Orthorhombic Be3ZnTe3S from first principles

Be3ZnTe3S was modelled from Be3ZnTe4 (P-43m; itself a constructed crystal) by replacing 25% of the Te by S in an ordered pattern, then rearranging the Be and Zn atoms into a pattern of space group Cc.

We optimised the atoms and lattice with plane-wave HSE06 in VASP, keeping the symmetry. For comparison we relaxed it with r2SCAN (VASP) and the machine-learned potential PET-OMAD-S+D3(BJ).

Computing times, on virtual CPUs of a shared Intel Xeon server
Method | k-points | One run
HSE06 (VASP) | 2×2×2 | 5.3 min on 4 CPUs
r2SCAN (VASP) | 5×5×5 | 4.1 min on 8 CPUs
mTASK (VASP) | 5×5×5 | 11 min on 2 CPUs
HSE12 (VASP) | 2×2×2 | 4.5 min on 4 CPUs
PET-OMAD-S+D3(BJ) | n/a | under 1 s on 1 CPU
One run is the wall time to compute the 16-atom cell from scratch, at fixed geometry with those k-points, plus any analysis of its bands, orbitals and charges, which differs between methods. Semilocal runs correct the energies, forces and stresses of HSE06 (VASP) and HSE12 (VASP) for a coarse k-mesh, and a single run's time leaves them out.

Spin-orbit coupling is left out of the properties listed below, though the crystal holds Te. The formation energy's elemental references include the S8 molecule. The HSE06 k-mesh is coarse, which can put its gap about 0.05 eV off.

Property | Method and value
Band gap (eV) | HSE06 gives 2.38, r2SCAN gives 1.95
Formation energy (eV/atom) | HSE06 gives −0.579, r2SCAN gives −0.572, PET-OMAD-S+D3(BJ) gives −0.424
Volume per atom (Å³) | HSE06 gives 21.68, r2SCAN gives 21.85, PET-OMAD-S+D3(BJ) gives 20.61
Bulk modulus (GPa) | PET-OMAD-S+D3(BJ) gives 67
Harmonic-mean electron mass (m_e) | r2SCAN gives 0.276
Harmonic-mean hole mass (m_e) | r2SCAN gives 0.33

In HSE06 the gap is direct in this ordered cell; the valence edge is mainly Te p.

At 0 K, PET-OMAD-S+D3(BJ) finds no imaginary vibration at the zone centre. In HSE06 another ordering, of space group R3m, lies 4 meV/atom lower.

The crystal is orthorhombic, Ima2 (No. 46), with a = 7.851 Å, b = 7.903 Å, c = 11.183 Å. Its sites are Be 8c (0.518, 0.249, 0.0088), 4b (3/4, 0.016, 0.2413); Zn 4b (1/4, 0.519, 0.2393); S 4b (3/4, 0.235, 0.1184); Te 4b (1/4, 0.240, 0.1205), 4a (0, 0, 0.8870), 4a (0, 0, 0.3758).